Relaxed structures from a DFT study of NH3 adsorbed on Ru(0001) precovered with 2.0 CH2CHCHCH2 per nm²

They can include metastable forms and reference structures, such as a clean host or a free molecule. Learned potentials proposed many of the starting structures, and made any amorphous part.

A slab (C8H15NRu64), relaxed in rev-vdW-DF2 with the first 32 atoms held:
88
Lattice="10.8425 0 0 -5.4212 9.3898 0 0 0 22.5" pbc="T T F"
Ru 0 1.565 6
Ru 2.711 1.565 6
Ru 5.421 1.565 6
Ru 8.132 1.565 6
Ru -1.355 3.912 6
Ru 1.355 3.912 6
Ru 4.066 3.912 6
Ru 6.777 3.912 6
Ru -2.711 6.26 6
Ru 0 6.26 6
Ru 2.711 6.26 6
Ru 5.421 6.26 6
Ru -4.066 8.607 6
Ru -1.355 8.607 6
Ru 1.355 8.607 6
Ru 4.066 8.607 6
Ru 1.355 0.783 8.138
Ru 4.066 0.783 8.138
Ru 6.777 0.783 8.138
Ru 9.487 0.783 8.138
Ru 0 3.13 8.138
Ru 2.711 3.13 8.138
Ru 5.421 3.13 8.138
Ru 8.132 3.13 8.138
Ru -1.355 5.477 8.138
Ru 1.355 5.477 8.138
Ru 4.066 5.477 8.138
Ru 6.777 5.477 8.138
Ru -2.711 7.825 8.138
Ru 0 7.825 8.138
Ru 2.711 7.825 8.138
Ru 5.421 7.825 8.138
Ru -1.358 8.619 10.235
Ru 5.436 1.548 10.297
Ru 0.015 1.558 10.272
Ru 2.712 1.572 10.274
Ru 8.136 1.563 10.267
Ru -1.349 3.915 10.27
Ru 1.371 3.912 10.276
Ru 4.079 3.897 10.256
Ru 6.781 3.908 10.257
Ru 0.008 6.25 10.274
Ru -2.702 6.256 10.273
Ru 2.715 6.259 10.274
Ru 5.43 6.255 10.259
Ru -4.054 8.604 10.277
Ru 1.364 8.595 10.252
Ru 4.073 8.602 10.269
Ru 1.351 0.769 12.321
Ru 4.051 0.784 12.345
Ru 9.522 0.767 12.305
Ru 2.711 3.119 12.345
Ru 5.443 3.109 12.318
Ru 8.155 3.139 12.3
Ru -1.34 5.459 12.311
Ru 1.352 5.46 12.341
Ru -2.706 7.827 12.332
Ru 2.743 7.862 12.323
Ru 5.432 7.871 12.313
Ru -0.012 3.12 12.386
Ru 4.06 5.509 12.375
Ru 6.804 5.485 12.391
Ru -0.002 7.812 12.393
Ru 6.835 0.811 12.455
C 2.865 4.698 14.172
C -1.063 8.661 14.179
H 4.186 0.38 14.346
C 5.385 4.741 14.337
H 2.886 3.587 14.391
H 5.366 3.622 14.388
C 4.112 5.392 14.494
C 0.27 8.171 14.485
C 1.429 9.061 14.471
C 6.782 1.095 14.615
N -0.048 3.036 14.599
H 1.957 5.152 14.617
C 6.658 5.377 14.566
H -1.909 8.101 14.615
H 2.391 8.575 14.704
H -0.769 2.365 14.879
H 5.846 1.526 14.981
H 7.673 1.604 14.992
H 0.85 2.711 14.974
H -0.278 3.954 14.994
H 7.458 4.741 14.958
H 4.075 6.348 15.027
H 6.627 6.376 15.017
H 0.368 7.234 15.042

A slab (C8H15NRu64), relaxed in rev-vdW-DF2 with the first 32 atoms held:
88
Lattice="10.8425 0 0 -5.4212 9.3898 0 0 0 22.5" pbc="T T F"
Ru 0 1.565 6
Ru 2.711 1.565 6
Ru 5.421 1.565 6
Ru 8.132 1.565 6
Ru -1.355 3.912 6
Ru 1.355 3.912 6
Ru 4.066 3.912 6
Ru 6.777 3.912 6
Ru -2.711 6.26 6
Ru 0 6.26 6
Ru 2.711 6.26 6
Ru 5.421 6.26 6
Ru -4.066 8.607 6
Ru -1.355 8.607 6
Ru 1.355 8.607 6
Ru 4.066 8.607 6
Ru 1.355 0.783 8.138
Ru 4.066 0.783 8.138
Ru 6.777 0.783 8.138
Ru 9.487 0.783 8.138
Ru 0 3.13 8.138
Ru 2.711 3.13 8.138
Ru 5.421 3.13 8.138
Ru 8.132 3.13 8.138
Ru -1.355 5.477 8.138
Ru 1.355 5.477 8.138
Ru 4.066 5.477 8.138
Ru 6.777 5.477 8.138
Ru -2.711 7.825 8.138
Ru 0 7.825 8.138
Ru 2.711 7.825 8.138
Ru 5.421 7.825 8.138
Ru 4.059 8.608 10.25
Ru 0.006 1.553 10.272
Ru 2.707 1.57 10.275
Ru 5.446 1.56 10.259
Ru 8.14 1.567 10.273
Ru -1.356 3.905 10.28
Ru 1.37 3.907 10.277
Ru 4.069 3.908 10.275
Ru 6.786 3.908 10.275
Ru -2.706 6.252 10.267
Ru 0.009 6.254 10.269
Ru 2.714 6.256 10.259
Ru 5.424 6.253 10.259
Ru -4.053 8.613 10.263
Ru -1.349 8.6 10.265
Ru 1.351 8.615 10.275
Ru 1.327 0.77 12.344
Ru 6.824 0.793 12.345
Ru 9.497 0.8 12.348
Ru 2.715 3.138 12.349
Ru 5.431 3.139 12.349
Ru 8.119 3.129 12.325
Ru -1.377 5.484 12.316
Ru 1.361 5.469 12.306
Ru 6.817 5.455 12.317
Ru -2.715 7.783 12.307
Ru 2.694 7.812 12.319
Ru 4.041 0.779 12.371
Ru -0.003 3.152 12.383
Ru 4.06 5.469 12.386
Ru -0.001 7.789 12.394
Ru 5.455 7.812 12.358
C 4.178 2.247 14.163
C 5.343 9.345 14.172
C 5.386 0.033 14.323
C 4.113 7.141 14.304
H 3.151 7.731 14.344
H 9.796 0.496 14.402
H 6.361 0.596 14.381
H 5.149 2.792 14.376
C 4.196 0.822 14.491
C 4.012 5.72 14.544
C 5.311 7.912 14.481
H 0.761 0.501 14.647
H 3.343 2.821 14.612
N -0.108 3.277 14.594
C 0.026 8.001 14.567
H -0.087 4.27 14.845
H -0.994 2.88 14.927
H 3.054 5.368 14.943
H 3.358 0.387 15.047
H 4.885 5.252 15.019
H 6.145 7.463 15.031
H -0.87 7.552 15.011
H 0.958 7.615 14.99
H 0.674 2.804 15.057

A slab (C8H15NRu64), relaxed in rev-vdW-DF2 with the first 32 atoms held:
88
Lattice="10.8425 0 0 -5.4212 9.3898 0 0 0 22.5" pbc="T T F"
Ru 0 1.565 6
Ru 2.711 1.565 6
Ru 5.421 1.565 6
Ru 8.132 1.565 6
Ru -1.355 3.912 6
Ru 1.355 3.912 6
Ru 4.066 3.912 6
Ru 6.777 3.912 6
Ru -2.711 6.26 6
Ru 0 6.26 6
Ru 2.711 6.26 6
Ru 5.421 6.26 6
Ru -4.066 8.607 6
Ru -1.355 8.607 6
Ru 1.355 8.607 6
Ru 4.066 8.607 6
Ru 1.355 0.783 8.138
Ru 4.066 0.783 8.138
Ru 6.777 0.783 8.138
Ru 9.487 0.783 8.138
Ru 0 3.13 8.138
Ru 2.711 3.13 8.138
Ru 5.421 3.13 8.138
Ru 8.132 3.13 8.138
Ru -1.355 5.477 8.138
Ru 1.355 5.477 8.138
Ru 4.066 5.477 8.138
Ru 6.777 5.477 8.138
Ru -2.711 7.825 8.138
Ru 0 7.825 8.138
Ru 2.711 7.825 8.138
Ru 5.421 7.825 8.138
Ru 4.059 8.608 10.25
Ru 0.007 1.553 10.272
Ru 2.707 1.57 10.275
Ru 5.446 1.56 10.259
Ru 8.141 1.567 10.274
Ru -1.356 3.905 10.28
Ru 1.369 3.907 10.277
Ru 4.069 3.908 10.275
Ru 6.786 3.908 10.275
Ru -2.706 6.252 10.267
Ru 0.009 6.254 10.269
Ru 2.714 6.256 10.259
Ru 5.424 6.254 10.259
Ru -4.053 8.613 10.263
Ru -1.349 8.6 10.265
Ru 1.351 8.615 10.275
Ru 1.328 0.769 12.344
Ru 6.824 0.793 12.345
Ru 9.497 0.8 12.348
Ru 2.715 3.138 12.349
Ru 5.43 3.139 12.349
Ru 8.119 3.129 12.325
Ru -1.376 5.484 12.316
Ru 1.361 5.469 12.305
Ru 6.817 5.456 12.317
Ru -2.715 7.783 12.307
Ru 2.694 7.813 12.319
Ru 4.041 0.779 12.371
Ru -0.004 3.152 12.383
Ru 4.06 5.469 12.385
Ru -0.001 7.789 12.394
Ru 5.455 7.813 12.359
C 4.176 2.247 14.163
C 5.348 9.343 14.172
C 5.385 0.033 14.323
C 4.114 7.139 14.305
H 3.152 7.729 14.346
H 9.806 0.499 14.407
H 6.361 0.597 14.381
H 5.146 2.794 14.376
C 4.195 0.823 14.491
C 4.013 5.719 14.544
C 5.313 7.909 14.482
H 0.771 0.493 14.644
H 3.34 2.82 14.611
N -0.113 3.277 14.594
C 0.026 8.002 14.567
H -1.042 2.978 14.91
H 0.012 4.261 14.855
H 3.055 5.366 14.944
H 3.358 0.386 15.047
H 4.886 5.251 15.018
H 6.146 7.459 15.03
H -0.869 7.552 15.012
H 0.959 7.617 14.99
H 0.605 2.718 15.067

A slab (C8H15NRu64), relaxed in rev-vdW-DF2 with the first 32 atoms held:
88
Lattice="10.8425 0 0 -5.4212 9.3898 0 0 0 22.5" pbc="T T F"
Ru 0 1.565 6
Ru 2.711 1.565 6
Ru 5.421 1.565 6
Ru 8.132 1.565 6
Ru -1.355 3.912 6
Ru 1.355 3.912 6
Ru 4.066 3.912 6
Ru 6.777 3.912 6
Ru -2.711 6.26 6
Ru 0 6.26 6
Ru 2.711 6.26 6
Ru 5.421 6.26 6
Ru -4.066 8.607 6
Ru -1.355 8.607 6
Ru 1.355 8.607 6
Ru 4.066 8.607 6
Ru 1.355 0.783 8.138
Ru 4.066 0.783 8.138
Ru 6.777 0.783 8.138
Ru 9.487 0.783 8.138
Ru 0 3.13 8.138
Ru 2.711 3.13 8.138
Ru 5.421 3.13 8.138
Ru 8.132 3.13 8.138
Ru -1.355 5.477 8.138
Ru 1.355 5.477 8.138
Ru 4.066 5.477 8.138
Ru 6.777 5.477 8.138
Ru -2.711 7.825 8.138
Ru 0 7.825 8.138
Ru 2.711 7.825 8.138
Ru 5.421 7.825 8.138
Ru 2.71 1.547 10.284
Ru -0.001 1.562 10.272
Ru 5.437 1.561 10.28
Ru 8.137 1.56 10.272
Ru -1.345 3.901 10.268
Ru 1.357 3.897 10.253
Ru 4.065 3.909 10.274
Ru 6.783 3.917 10.263
Ru 5.423 6.242 10.278
Ru -2.697 6.252 10.272
Ru 0.002 6.256 10.262
Ru 2.713 6.254 10.268
Ru -4.067 8.606 10.271
Ru -1.343 8.61 10.26
Ru 1.363 8.598 10.266
Ru 4.074 8.598 10.256
Ru 4.103 0.786 12.325
Ru 6.751 0.758 12.339
Ru 2.746 3.092 12.333
Ru 5.423 3.11 12.304
Ru -0.012 3.151 12.338
Ru -1.355 5.485 12.34
Ru 6.799 5.506 12.308
Ru -2.675 7.801 12.311
Ru 2.687 7.847 12.337
Ru 5.47 7.785 12.336
Ru -0.029 7.851 12.317
Ru 1.389 0.763 12.387
Ru 9.476 0.797 12.39
Ru 8.101 3.156 12.379
Ru 1.342 5.504 12.377
Ru 4.097 5.465 12.382
C 0.189 4.635 14.175
C 2.974 9.261 14.188
H 2.684 3.497 14.332
C 2.713 4.63 14.289
H 5.501 8.112 14.309
C -5.33 9.251 14.258
H 0.18 3.521 14.382
H 2.96 8.141 14.358
C 1.365 0.471 14.549
C 9.668 0.518 14.49
C 4.001 5.225 14.55
C 1.454 5.298 14.491
N 7.939 3.306 14.588
H -0.699 5.118 14.626
H 7.507 0.31 14.674
H 7.557 4.236 14.793
H 7.277 2.605 14.937
H 4.782 4.54 14.898
H -3.249 9.193 14.866
H 1.346 1.424 15.094
H 9.686 1.402 15.136
H 8.829 3.208 15.088
H 1.436 6.229 15.066
H 4.003 6.185 15.079

A slab (C8H15NRu64), relaxed in rev-vdW-DF2 with the first 32 atoms held:
88
Lattice="10.8425 0 0 -5.4212 9.3898 0 0 0 22.5" pbc="T T F"
Ru 0 1.565 6
Ru 2.711 1.565 6
Ru 5.421 1.565 6
Ru 8.132 1.565 6
Ru -1.355 3.912 6
Ru 1.355 3.912 6
Ru 4.066 3.912 6
Ru 6.777 3.912 6
Ru -2.711 6.26 6
Ru 0 6.26 6
Ru 2.711 6.26 6
Ru 5.421 6.26 6
Ru -4.066 8.607 6
Ru -1.355 8.607 6
Ru 1.355 8.607 6
Ru 4.066 8.607 6
Ru 1.355 0.783 8.138
Ru 4.066 0.783 8.138
Ru 6.777 0.783 8.138
Ru 9.487 0.783 8.138
Ru 0 3.13 8.138
Ru 2.711 3.13 8.138
Ru 5.421 3.13 8.138
Ru 8.132 3.13 8.138
Ru -1.355 5.477 8.138
Ru 1.355 5.477 8.138
Ru 4.066 5.477 8.138
Ru 6.777 5.477 8.138
Ru -2.711 7.825 8.138
Ru 0 7.825 8.138
Ru 2.711 7.825 8.138
Ru 5.421 7.825 8.138
Ru 5.425 1.549 10.261
Ru 0.007 1.563 10.278
Ru 2.722 1.568 10.264
Ru 8.139 1.567 10.258
Ru -1.351 3.907 10.282
Ru 1.358 3.906 10.289
Ru 4.062 3.918 10.252
Ru 6.786 3.909 10.263
Ru 0.016 6.237 10.255
Ru -2.706 6.254 10.278
Ru 2.701 6.256 10.277
Ru 5.425 6.254 10.257
Ru -4.053 8.6 10.275
Ru -1.358 8.605 10.281
Ru 1.364 8.605 10.262
Ru 4.071 8.599 10.28
Ru 1.346 0.745 12.318
Ru 4.035 0.808 12.344
Ru 6.821 0.811 12.306
Ru 9.482 0.779 12.319
Ru 8.143 3.104 12.314
Ru -1.37 5.476 12.343
Ru 1.38 5.458 12.34
Ru 4.065 5.494 12.321
Ru 5.442 7.86 12.315
Ru -0.001 3.109 12.379
Ru 2.708 3.101 12.351
Ru 5.447 3.097 12.368
Ru 6.778 5.488 12.386
Ru -2.718 7.838 12.354
Ru -0.011 7.845 12.373
Ru 2.732 7.841 12.387
C 4.077 2.478 14.168
C -1.201 7.034 14.163
C 5.355 4.655 14.288
H 4.356 5.188 14.325
C 1.328 7.085 14.325
H 3.116 3.052 14.371
H -1.21 5.922 14.376
H 1.336 5.957 14.375
C 5.291 3.232 14.489
C 6.522 5.464 14.546
C 0.047 7.72 14.493
N -0.028 2.994 14.6
H -2.111 7.492 14.599
C 2.592 7.738 14.563
H 4 1.486 14.651
H 0.397 2.102 14.878
H -1.003 2.998 14.917
H 6.338 6.476 14.923
H 7.36 4.955 15.04
H 3.396 7.127 14.982
H 0.008 8.668 15.039
H 2.541 8.743 14.999
H 6.087 2.747 15.062
H 0.48 3.762 15.051
